Relaxed structures: F-43m SiC(100) on Ia-3 AgSbF6(100)

10 cells of SiC(100) on 1 of AgSbF6(100), with [02-1] along [001]; the film is strained by −1.4% and −1.4% in the plane and +1.1% along its normal. The learned potential PET-MAD placed the film on the substrate, for up to three pairs of terminations. DFT then relaxed up to 6 Å on each side of the interface, with the rest of the substrate held and the rest of the film rigid, and the same atoms of each slab alone.

The interface (16 Ag, 90 C, 96 F, 16 Sb and 90 Si atoms), relaxed in r2SCAN+rVV10:
308
Lattice="9.5874 0 0 0 9.5874 0 0 0 53.76" pbc="T T F"
F 3.6 0.522 7.044
Ag 7.085 2.76 7.004
F 8.573 4.522 6.969
F 5.803 5.048 6.955
Ag 7.288 6.815 7.032
F 1.197 9.054 7.049
F 9.157 1.594 7.272
F 5.216 7.994 7.254
F 0.634 6.43 7.449
F 4.161 3.137 7.454
F 6.161 0.838 7.674
F 8.225 8.738 7.679
F 1.476 3.79 7.78
F 3.311 5.788 7.787
Sb 0.107 0.149 8.397
Sb 4.688 9.434 8.391
Sb 4.628 4.653 8.459
Sb 0.164 4.925 8.464
F 6.129 3.644 9.14
F 1.503 1.18 9.162
F 8.264 5.944 9.161
F 3.296 8.403 9.162
F 8.998 3.462 9.432
F 5.382 6.12 9.424
F 4.327 1.299 9.576
F 0.467 8.282 9.577
F 8.48 0.787 9.736
F 5.905 8.799 9.729
F 3.61 4.159 9.979
F 1.195 5.427 9.973
Ag 2.613 2.215 11.021
Ag 7.347 2.514 10.97
Ag 7.018 7.061 10.975
Ag 2.176 7.374 11.024
F 1.093 0.587 11.878
F 5.887 4.206 11.878
F 8.494 5.381 11.878
F 3.7 9 11.878
F 5.381 1.442 12.227
F 0.587 3.352 12.227
F 4.206 6.236 12.227
F 9 8.146 12.227
F 8.146 1.093 12.733
F 3.352 3.7 12.733
F 1.442 5.887 12.733
F 6.236 8.494 12.733
Sb 0 0 13.32
Sb 4.794 0 13.32
Sb 0 4.794 13.32
Sb 4.794 4.794 13.32
F 3.352 1.093 13.907
F 8.146 3.7 13.907
F 6.236 5.887 13.907
F 1.442 8.494 13.907
F 0.587 1.442 14.413
F 5.381 3.352 14.413
F 9 6.236 14.413
F 4.207 8.146 14.413
F 5.887 0.587 14.762
F 1.093 4.207 14.762
F 3.7 5.381 14.762
F 8.494 9 14.762
Ag 2.397 2.397 15.717
Ag 7.191 2.397 15.717
Ag 2.397 7.191 15.717
Ag 7.191 7.191 15.717
F 3.7 0.587 16.672
F 8.494 4.206 16.672
F 5.887 5.381 16.672
F 1.093 9 16.672
F 9 1.442 17.02
F 4.207 3.352 17.02
F 0.587 6.236 17.02
F 5.381 8.146 17.02
F 6.236 1.093 17.527
F 1.442 3.7 17.527
F 3.352 5.887 17.527
F 8.146 8.494 17.527
Sb 0 0 18.114
Sb 4.794 0 18.114
Sb 0 4.794 18.114
Sb 4.794 4.794 18.114
F 1.442 1.093 18.701
F 6.236 3.7 18.701
F 8.146 5.887 18.701
F 3.352 8.494 18.701
F 4.206 1.442 19.207
F 9 3.352 19.207
F 5.381 6.236 19.207
F 0.587 8.146 19.207
F 8.494 0.587 19.556
F 3.7 4.207 19.556
F 1.093 5.381 19.556
F 5.887 9 19.556
Ag 7.715 7.578 20.339
Ag 2.352 2.553 20.488
Ag 7.017 2.336 20.553
Ag 2.457 7.205 20.56
F 0.954 0.798 21.578
F 4.966 3.214 21.637
F 7.897 4.68 21.709
F 3.895 8.743 21.744
F 6.291 0.533 21.837
F 0.945 3.913 21.94
F 3.425 5.505 21.871
F 0.225 6.572 21.925
F 6.319 7.473 22.2
Sb 4.886 4.744 22.883
F 8.634 2.042 23.006
Sb 9.336 5.011 22.965
F 8.529 8.996 23.023
Sb 5.298 8.904 23.081
Sb 0.297 0.659 23.351
F 1.469 8.848 23.709
F 3.577 3.721 23.83
F 4.436 7.048 23.933
F 1.504 1.959 24.001
F 3.387 0.209 25.228
F 1.602 4.719 25.333
F 9.317 0.63 25.364
F 5.849 2.524 25.49
F 8.671 2.979 25.534
F 5.187 4.867 25.539
F 7.654 6.394 25.456
F 6.928 8.732 25.492
F 0.852 6.977 25.636
Ag 2.518 2.629 26.269
Ag 4.235 6.928 26.261
Si 7.317 7.553 26.516
Si 8.999 1.843 26.607
Si 5.501 3.639 26.58
Si 1.28 5.744 26.562
Si 3.46 9.323 26.763
C 0.849 2.203 27.635
C 4.069 3.269 27.641
C 2.736 6.084 27.628
C 4.831 0.325 27.738
C 7.733 1.308 27.732
C 6.757 4.153 27.746
C 0.036 5.154 27.719
C 5.98 7.131 27.678
C 2.005 8.991 27.711
C 8.538 7.968 27.751
Si 1.449 0.82 28.734
Si 4.39 1.8 28.75
Si 0.487 3.691 28.731
Si 3.402 4.673 28.688
Si 6.312 5.628 28.75
Si 7.242 2.732 28.803
Si 9.125 6.564 28.789
Si 2.403 7.534 28.761
Si 5.364 8.502 28.785
Si 8.175 9.449 28.778
C 2.91 1.329 29.841
C 1.968 4.162 29.824
C 4.827 5.165 29.837
C 0.043 0.33 29.884
C 5.798 2.253 29.902
C 8.679 3.22 29.901
C 7.706 6.087 29.914
C 0.986 7.064 29.891
C 3.885 7.987 29.86
C 6.757 8.986 29.923
Si 3.396 9.455 30.943
Si 6.273 0.828 31.005
Si 9.157 1.776 30.979
Si 2.441 2.746 30.961
Si 5.307 3.714 30.958
Si 8.192 4.652 30.995
Si 1.482 5.606 30.953
Si 4.355 6.574 30.974
Si 7.232 7.534 30.994
Si 0.518 8.492 30.989
C 4.824 0.342 32.074
C 7.719 1.305 32.085
C 1.007 2.262 32.073
C 3.876 3.226 32.067
C 6.744 4.178 32.075
C 0.05 5.135 32.074
C 2.914 6.09 32.068
C 5.791 7.053 32.081
C 8.67 8.013 32.086
C 1.966 8.976 32.068
Si 1.48 0.823 33.173
Si 4.356 1.782 33.173
Si 7.232 2.741 33.173
Si 0.521 3.699 33.173
Si 3.397 4.658 33.173
Si 6.273 5.617 33.173
Si 9.149 6.576 33.173
Si 2.438 7.534 33.173
Si 5.315 8.493 33.173
Si 8.191 9.452 33.173
C 0.041 0.344 34.272
C 2.918 1.302 34.272
C 5.794 2.261 34.272
C 8.67 3.22 34.272
C 1.959 4.179 34.272
C 4.835 5.137 34.272
C 7.711 6.096 34.272
C 1 7.055 34.272
C 3.876 8.014 34.272
C 6.753 8.972 34.272
Si 6.273 0.823 35.371
Si 9.149 1.782 35.371
Si 2.438 2.741 35.371
Si 5.315 3.699 35.371
Si 8.191 4.658 35.371
Si 1.48 5.617 35.371
Si 4.356 6.576 35.371
Si 7.232 7.534 35.371
Si 0.521 8.493 35.371
Si 3.397 9.452 35.371
C 4.835 0.344 36.471
C 7.711 1.302 36.471
C 1 2.261 36.471
C 3.876 3.22 36.471
C 6.753 4.179 36.471
C 0.041 5.137 36.471
C 2.918 6.096 36.471
C 5.794 7.055 36.471
C 8.67 8.014 36.471
C 1.959 8.972 36.471
Si 1.48 0.823 37.57
Si 4.356 1.782 37.57
Si 7.232 2.741 37.57
Si 0.521 3.699 37.57
Si 3.397 4.658 37.57
Si 6.273 5.617 37.57
Si 9.149 6.576 37.57
Si 2.438 7.534 37.57
Si 5.315 8.493 37.57
Si 8.191 9.452 37.57
C 0.041 0.344 38.669
C 2.918 1.302 38.669
C 5.794 2.261 38.669
C 8.67 3.22 38.669
C 1.959 4.179 38.669
C 4.835 5.137 38.669
C 7.711 6.096 38.669
C 1 7.055 38.669
C 3.876 8.014 38.669
C 6.753 8.972 38.669
Si 6.273 0.823 39.769
Si 9.149 1.782 39.769
Si 2.438 2.741 39.769
Si 5.315 3.699 39.769
Si 8.191 4.658 39.769
Si 1.48 5.617 39.769
Si 4.356 6.576 39.769
Si 7.232 7.534 39.769
Si 0.521 8.493 39.769
Si 3.397 9.452 39.769
C 4.831 0.357 40.865
C 7.717 1.286 40.866
C 0.996 2.274 40.865
C 3.882 3.204 40.866
C 6.748 4.192 40.865
C 0.047 5.121 40.866
C 2.913 6.109 40.865
C 5.799 7.038 40.866
C 8.666 8.027 40.865
C 1.964 8.956 40.866
Si 1.482 0.822 41.926
Si 7.234 2.74 41.926
Si 3.4 4.657 41.926
Si 9.152 6.574 41.926
Si 5.317 8.492 41.926
Si 4.357 1.78 41.997
Si 0.522 3.697 41.997
Si 6.274 5.614 41.997
Si 2.439 7.532 41.997
Si 8.192 9.45 41.997
C 0.118 0.367 43.067
C 2.846 1.276 43.068
C 5.87 2.284 43.067
C 8.598 3.194 43.068
C 2.035 4.202 43.067
C 4.763 5.111 43.068
C 7.788 6.119 43.067
C 0.928 7.029 43.068
C 3.953 8.037 43.067
C 6.681 8.946 43.068
Si 6.277 0.822 44.183
Si 9.151 1.78 44.182
Si 2.442 2.739 44.183
Si 5.316 3.697 44.182
Si 8.194 4.657 44.183
Si 1.482 5.615 44.182
Si 4.359 6.574 44.183
Si 7.234 7.532 44.182
Si 0.524 8.492 44.183
Si 3.399 9.45 44.182
C 7.925 0.675 45.138
C 4.63 0.967 45.135
C 4.09 2.593 45.138
C 0.795 2.885 45.135
C 0.255 4.51 45.138
C 6.547 4.802 45.135
C 6.007 6.428 45.138
C 2.712 6.72 45.135
C 2.172 8.345 45.138
C 8.464 8.637 45.135
Si 4.333 1.766 46.786
Si 0.498 3.683 46.786
Si 6.25 5.601 46.786
Si 2.415 7.518 46.786
Si 8.168 9.436 46.786

The strained slab of F-43m SiC(100) alone (90 C and 90 Si atoms), relaxed in r2SCAN+rVV10:
180
Lattice="9.5874 0 0 0 9.5874 0 0 0 34.56" pbc="T T F"
Si 9.136 1.769 6.951
Si 5.301 3.687 6.951
Si 1.465 5.605 6.951
Si 7.218 7.522 6.951
Si 3.384 9.439 6.951
C 4.171 0.113 8.617
C 8.35 1.506 8.618
C 0.336 2.03 8.618
C 4.516 3.423 8.618
C 6.088 3.948 8.617
C 0.68 5.341 8.618
C 2.253 5.865 8.618
C 6.432 7.258 8.618
C 8.005 7.783 8.617
C 2.598 9.175 8.618
Si 1.467 0.809 9.563
Si 4.343 1.768 9.563
Si 7.219 2.726 9.563
Si 0.508 3.685 9.563
Si 3.384 4.644 9.563
Si 6.26 5.603 9.562
Si 9.136 6.562 9.563
Si 2.425 7.52 9.563
Si 5.301 8.479 9.563
Si 8.178 9.438 9.563
C 0.055 0.252 10.682
C 2.879 1.366 10.682
C 5.807 2.169 10.682
C 8.631 3.284 10.681
C 1.972 4.087 10.682
C 4.796 5.201 10.682
C 7.724 6.005 10.682
C 0.961 7.119 10.682
C 3.889 7.922 10.681
C 6.714 9.037 10.681
Si 9.136 1.768 11.745
Si 5.302 3.685 11.745
Si 1.466 5.603 11.745
Si 7.219 7.521 11.745
Si 3.385 9.438 11.745
Si 6.26 0.809 11.826
Si 2.425 2.727 11.826
Si 8.178 4.644 11.825
Si 4.343 6.562 11.825
Si 0.508 8.479 11.826
C 4.807 0.325 12.885
C 7.713 1.294 12.884
C 0.972 2.242 12.884
C 3.878 3.211 12.884
C 6.725 4.16 12.884
C 0.043 5.128 12.884
C 2.89 6.077 12.884
C 5.796 7.046 12.884
C 8.642 7.995 12.884
C 1.961 8.964 12.884
Si 1.467 0.809 13.983
Si 4.343 1.768 13.983
Si 7.219 2.727 13.983
Si 0.508 3.685 13.983
Si 3.384 4.644 13.983
Si 6.26 5.603 13.983
Si 9.136 6.562 13.983
Si 2.425 7.52 13.983
Si 5.302 8.479 13.983
Si 8.178 9.438 13.983
C 0.029 0.33 15.082
C 2.905 1.289 15.082
C 5.781 2.247 15.082
C 8.657 3.206 15.082
C 1.946 4.165 15.082
C 4.822 5.124 15.082
C 7.698 6.082 15.082
C 0.987 7.041 15.082
C 3.864 8 15.082
C 6.74 8.959 15.082
Si 6.26 0.809 16.182
Si 9.136 1.768 16.182
Si 2.425 2.727 16.182
Si 5.302 3.685 16.182
Si 8.178 4.644 16.182
Si 1.467 5.603 16.182
Si 4.343 6.562 16.182
Si 7.219 7.52 16.182
Si 0.508 8.479 16.182
Si 3.384 9.438 16.182
C 4.822 0.33 17.281
C 7.698 1.289 17.281
C 0.987 2.247 17.281
C 3.864 3.206 17.281
C 6.74 4.165 17.281
C 0.029 5.124 17.281
C 2.905 6.082 17.281
C 5.781 7.041 17.281
C 8.657 8 17.281
C 1.946 8.959 17.281
Si 1.467 0.809 18.38
Si 4.343 1.768 18.38
Si 7.219 2.727 18.38
Si 0.508 3.685 18.38
Si 3.384 4.644 18.38
Si 6.26 5.603 18.38
Si 9.136 6.562 18.38
Si 2.425 7.52 18.38
Si 5.302 8.479 18.38
Si 8.178 9.438 18.38
C 0.029 0.33 19.48
C 2.905 1.289 19.48
C 5.781 2.247 19.48
C 8.657 3.206 19.48
C 1.946 4.165 19.48
C 4.822 5.124 19.48
C 7.698 6.082 19.48
C 0.987 7.041 19.48
C 3.864 8 19.48
C 6.74 8.959 19.48
Si 6.26 0.809 20.579
Si 9.136 1.768 20.579
Si 2.425 2.727 20.579
Si 5.302 3.685 20.579
Si 8.178 4.644 20.579
Si 1.467 5.603 20.579
Si 4.343 6.562 20.579
Si 7.219 7.52 20.579
Si 0.508 8.479 20.579
Si 3.384 9.438 20.579
C 4.818 0.343 21.675
C 7.704 1.272 21.676
C 0.983 2.26 21.675
C 3.869 3.19 21.676
C 6.735 4.178 21.675
C 0.034 5.107 21.676
C 2.9 6.095 21.675
C 5.786 7.024 21.676
C 8.653 8.013 21.675
C 1.951 8.942 21.676
Si 1.469 0.808 22.736
Si 7.221 2.726 22.736
Si 3.387 4.643 22.736
Si 9.139 6.56 22.736
Si 5.304 8.478 22.736
Si 4.344 1.766 22.808
Si 0.509 3.683 22.808
Si 6.261 5.601 22.808
Si 2.426 7.518 22.808
Si 8.179 9.436 22.808
C 0.105 0.353 23.877
C 2.833 1.262 23.878
C 5.857 2.27 23.877
C 8.585 3.18 23.878
C 2.022 4.188 23.877
C 4.75 5.097 23.878
C 7.775 6.105 23.877
C 0.915 7.015 23.878
C 3.94 8.023 23.877
C 6.668 8.932 23.878
Si 6.264 0.808 24.994
Si 9.138 1.766 24.992
Si 2.429 2.725 24.994
Si 5.303 3.683 24.992
Si 8.181 4.643 24.994
Si 1.468 5.601 24.992
Si 4.346 6.56 24.994
Si 7.221 7.518 24.992
Si 0.511 8.478 24.994
Si 3.386 9.436 24.992
C 7.912 0.661 25.948
C 4.617 0.953 25.945
C 4.077 2.579 25.948
C 0.782 2.871 25.945
C 0.242 4.497 25.948
C 6.534 4.788 25.945
C 5.994 6.414 25.948
C 2.699 6.706 25.945
C 2.159 8.332 25.948
C 8.451 8.623 25.945
Si 4.32 1.752 27.597
Si 0.485 3.669 27.597
Si 6.237 5.587 27.597
Si 2.402 7.504 27.597
Si 8.155 9.422 27.597
